Relaxed structures from a DFT study of Al(EtCp) adsorbed on Al/Ni-terminated NiAl(110)

They can include metastable forms and reference structures, such as a clean host or a free molecule. Learned potentials proposed many of the starting structures, and made any amorphous part.

A slab (Al33C7H9Ni32), relaxed in rev-vdW-DF2 with the first 32 atoms held:
81
Lattice="9.9787 0 0 -3.3262 9.408 0 0 0 25" pbc="T T F"
Ni 0 0 6
Al 2.495 0 6
Ni 4.989 0 6
Al 7.484 0 6
Al -0.832 2.352 6
Ni 1.663 2.352 6
Al 4.158 2.352 6
Ni 6.652 2.352 6
Ni -1.663 4.704 6
Al 0.832 4.704 6
Ni 3.326 4.704 6
Al 5.821 4.704 6
Al -2.495 7.056 6
Ni 0 7.056 6
Al 2.495 7.056 6
Ni 4.989 7.056 6
Al 0.832 1.176 8.037
Ni 3.326 1.176 8.037
Al 5.821 1.176 8.037
Ni 8.316 1.176 8.037
Ni 0 3.528 8.037
Al 2.495 3.528 8.037
Ni 4.989 3.528 8.037
Al 7.484 3.528 8.037
Al -0.832 5.88 8.037
Ni 1.663 5.88 8.037
Al 4.158 5.88 8.037
Ni 6.653 5.88 8.037
Ni -1.663 8.232 8.037
Al 0.832 8.232 8.037
Ni 3.326 8.232 8.037
Al 5.821 8.232 8.037
Al 2.495 0.001 10.045
Ni 4.976 0.007 10.043
Ni 1.675 2.343 10.04
Ni 6.646 2.349 10.038
Ni -1.665 4.708 10.035
Ni 3.328 4.698 10.037
Ni -0.009 7.069 10.04
Ni 4.996 7.057 10.037
Ni -3.312 9.399 10.043
Al 7.484 -0.001 10.052
Al 4.159 2.352 10.079
Al 9.137 2.358 10.054
Al 0.833 4.704 10.05
Al 5.821 4.703 10.075
Al 2.506 7.049 10.055
Al 7.483 7.054 10.075
Ni 3.296 1.135 12.046
Ni 8.284 1.173 11.981
Ni 4.989 3.527 12.006
Ni -0.009 3.558 11.979
Ni 1.674 5.851 11.98
Ni 6.655 5.881 12.007
Ni 3.358 8.232 11.983
Ni -1.634 8.268 12.041
Al 0.759 1.229 12.093
Al -0.831 5.891 12.148
Al 0.905 8.18 12.101
Al 5.808 1.172 12.169
Al 2.496 3.515 12.168
Al 7.478 3.531 12.172
Al 4.165 5.875 12.173
Al 5.833 8.234 12.167
Al -0.849 9.396 13.986
H -2.037 6.439 15.012
H 0.462 5.962 15.081
H 1.415 2.037 15.79
H -3.186 9.062 15.779
C -2.109 9.208 15.84
C 3.288 0.805 15.886
C 1.889 1.059 15.851
H 4.075 1.554 15.852
H -0.485 4.74 15.945
C -1.43 6.692 15.904
C -1.135 8.164 15.89
H 1.108 8.286 15.898
C 0.148 8.796 15.898
C -0.192 5.799 15.954
H -2.079 6.479 16.771
H 0.401 5.983 16.863

A slab (Al33C7H9Ni32), relaxed in rev-vdW-DF2 with the first 32 atoms held:
81
Lattice="9.9787 0 0 -3.3262 9.408 0 0 0 25" pbc="T T F"
Ni 0 0 6
Al 2.495 0 6
Ni 4.989 0 6
Al 7.484 0 6
Al -0.832 2.352 6
Ni 1.663 2.352 6
Al 4.158 2.352 6
Ni 6.652 2.352 6
Ni -1.663 4.704 6
Al 0.832 4.704 6
Ni 3.326 4.704 6
Al 5.821 4.704 6
Al -2.495 7.056 6
Ni 0 7.056 6
Al 2.495 7.056 6
Ni 4.989 7.056 6
Al 0.832 1.176 8.037
Ni 3.326 1.176 8.037
Al 5.821 1.176 8.037
Ni 8.316 1.176 8.037
Ni 0 3.528 8.037
Al 2.495 3.528 8.037
Ni 4.989 3.528 8.037
Al 7.484 3.528 8.037
Al -0.832 5.88 8.037
Ni 1.663 5.88 8.037
Al 4.158 5.88 8.037
Ni 6.653 5.88 8.037
Ni -1.663 8.232 8.037
Al 0.832 8.232 8.037
Ni 3.326 8.232 8.037
Al 5.821 8.232 8.037
Ni 9.972 -0.001 10.037
Ni 6.653 2.348 10.036
Ni 1.661 2.359 10.037
Ni -1.657 4.707 10.038
Ni 3.314 4.713 10.04
Ni 0.012 7.05 10.043
Al 2.494 7.055 10.045
Ni 4.975 7.064 10.043
Ni 1.672 9.395 10.04
Al 2.483 0.007 10.055
Al 7.485 0.002 10.074
Al -0.832 2.353 10.075
Al 4.156 2.352 10.05
Al 0.83 4.704 10.079
Al 5.831 4.698 10.055
Al -2.495 7.056 10.052
Ni 3.315 1.207 11.98
Ni 8.312 1.174 12.007
Ni -0.001 3.528 12.007
Ni 4.998 3.498 11.979
Ni 1.693 5.923 12.047
Ni 6.684 5.881 11.981
Ni -1.696 8.231 11.982
Ni 3.298 8.197 12.039
Al 4.23 5.827 12.094
Al 0.757 8.285 12.1
Al 0.823 1.181 12.172
Al 5.819 1.164 12.15
Al 2.493 3.542 12.168
Al 7.49 3.524 12.171
Al -0.82 5.884 12.168
Al 5.808 8.228 12.165
Al 2.51 7.072 13.985
H 7.621 0.308 14.941
H 5.308 1.329 15.134
H 3.065 4.858 15.813
H 4.86 6.877 15.777
C 3.779 6.988 15.837
C 7.024 0.188 15.867
H 6.542 2.304 15.948
H 0.591 5.947 15.871
C 2.832 5.919 15.863
C 1.531 6.492 15.893
C 1.68 7.914 15.889
C 3.073 8.23 15.876
H 0.864 8.633 15.883
C 6.023 1.336 15.973
H 7.749 0.243 16.698
H 5.444 1.281 16.909

A slab (Al33C7H9Ni32), relaxed in rev-vdW-DF2 with the first 32 atoms held:
81
Lattice="9.9787 0 0 -3.3262 9.408 0 0 0 25" pbc="T T F"
Ni 0 0 6
Al 2.495 0 6
Ni 4.989 0 6
Al 7.484 0 6
Al -0.832 2.352 6
Ni 1.663 2.352 6
Al 4.158 2.352 6
Ni 6.652 2.352 6
Ni -1.663 4.704 6
Al 0.832 4.704 6
Ni 3.326 4.704 6
Al 5.821 4.704 6
Al -2.495 7.056 6
Ni 0 7.056 6
Al 2.495 7.056 6
Ni 4.989 7.056 6
Al 0.832 1.176 8.037
Ni 3.326 1.176 8.037
Al 5.821 1.176 8.037
Ni 8.316 1.176 8.037
Ni 0 3.528 8.037
Al 2.495 3.528 8.037
Ni 4.989 3.528 8.037
Al 7.484 3.528 8.037
Al -0.832 5.88 8.037
Ni 1.663 5.88 8.037
Al 4.158 5.88 8.037
Ni 6.653 5.88 8.037
Ni -1.663 8.232 8.037
Al 0.832 8.232 8.037
Ni 3.326 8.232 8.037
Al 5.821 8.232 8.037
Ni 4.995 0.001 10.037
Ni 9.969 0.013 10.04
Ni 6.666 2.344 10.043
Al -0.832 2.353 10.045
Ni 1.649 2.359 10.043
Ni -1.652 4.696 10.039
Ni 3.32 4.702 10.038
Ni 0.002 7.05 10.037
Ni 4.987 7.061 10.035
Al 4.157 2.352 10.052
Al 0.832 4.705 10.078
Al 5.81 4.71 10.055
Al -2.494 7.057 10.05
Al 2.495 7.056 10.075
Al -0.821 9.402 10.055
Al 4.157 9.407 10.075
Ni 3.357 1.177 11.983
Ni 8.345 1.213 12.043
Ni -0.03 3.489 12.044
Ni 4.957 3.526 11.981
Ni 1.662 5.88 12.006
Ni 6.642 5.911 11.979
Ni -1.653 8.204 11.98
Ni 3.328 8.233 12.007
Al 0.903 1.126 12.101
Al 7.41 3.582 12.092
Al 5.833 1.179 12.167
Al 2.481 3.525 12.17
Al -0.831 5.869 12.167
Al 4.151 5.884 12.172
Al 0.838 8.227 12.172
Al 5.82 8.244 12.15
Al 9.132 2.349 13.985
H 4.841 8.727 15.04
H -2.609 8.453 15.066
H 6.824 1.844 15.775
C 7.886 2.076 15.838
C 8.453 3.386 15.842
H 0.614 4.056 15.843
H 7.902 4.321 15.773
C 8.941 1.116 15.896
H 1.188 1.419 15.907
C 0.19 1.85 15.903
C -0.111 3.247 15.881
C 5.441 9.032 15.919
H 6.543 7.164 15.953
C 6.749 8.244 15.951
H -2.639 8.481 16.849
H 4.825 8.771 16.798

A slab (Al33C7H9Ni32), relaxed in rev-vdW-DF2 with the first 32 atoms held:
81
Lattice="9.9787 0 0 -3.3262 9.408 0 0 0 25" pbc="T T F"
Ni 0 0 6
Al 2.495 0 6
Ni 4.989 0 6
Al 7.484 0 6
Al -0.832 2.352 6
Ni 1.663 2.352 6
Al 4.158 2.352 6
Ni 6.652 2.352 6
Ni -1.663 4.704 6
Al 0.832 4.704 6
Ni 3.326 4.704 6
Al 5.821 4.704 6
Al -2.495 7.056 6
Ni 0 7.056 6
Al 2.495 7.056 6
Ni 4.989 7.056 6
Al 0.832 1.176 8.037
Ni 3.326 1.176 8.037
Al 5.821 1.176 8.037
Ni 8.316 1.176 8.037
Ni 0 3.528 8.037
Al 2.495 3.528 8.037
Ni 4.989 3.528 8.037
Al 7.484 3.528 8.037
Al -0.832 5.88 8.037
Ni 1.663 5.88 8.037
Al 4.158 5.88 8.037
Ni 6.653 5.88 8.037
Ni -1.663 8.232 8.037
Al 0.832 8.232 8.037
Ni 3.326 8.232 8.037
Al 5.821 8.232 8.037
Al 2.495 0.002 10.045
Ni 4.976 0.007 10.044
Ni 1.674 2.344 10.039
Ni 6.645 2.349 10.038
Ni -1.665 4.708 10.035
Ni 3.327 4.697 10.038
Ni -0.01 7.07 10.041
Ni 4.994 7.057 10.037
Ni -3.313 9.4 10.042
Al 7.483 0 10.052
Al 4.157 2.352 10.082
Al 9.136 2.358 10.054
Al 0.832 4.705 10.05
Al 5.82 4.704 10.075
Al 2.505 7.049 10.056
Al 7.482 7.054 10.072
Ni 8.282 1.175 11.981
Ni 4.989 3.529 12.007
Ni -0.01 3.559 11.978
Ni 1.673 5.85 11.981
Ni 6.655 5.883 12.007
Ni 3.356 8.233 11.983
Ni -1.638 8.265 12.035
Ni 3.293 1.131 12.052
Al 0.756 1.23 12.09
Al -0.831 5.892 12.149
Al 0.903 8.181 12.105
Al 5.806 1.173 12.17
Al 2.495 3.515 12.168
Al 7.477 3.533 12.171
Al 4.164 5.876 12.172
Al 5.831 8.236 12.163
Al -0.872 9.386 13.986
H 7.38 6.68 14.925
H -0.245 5.755 15.135
H 0.038 0.076 15.714
C 1.121 0.015 15.805
C 2.018 1.124 15.848
H 1.739 2.174 15.786
C 3.342 0.611 15.916
H 4.258 1.197 15.916
H -1.447 4.728 15.934
C -2.013 6.822 15.855
H 0.777 7.909 15.938
C -1.447 8.213 15.869
C -0.069 8.591 15.917
C -0.966 5.716 15.967
H 7.239 6.736 16.681
H -0.4 5.791 16.909
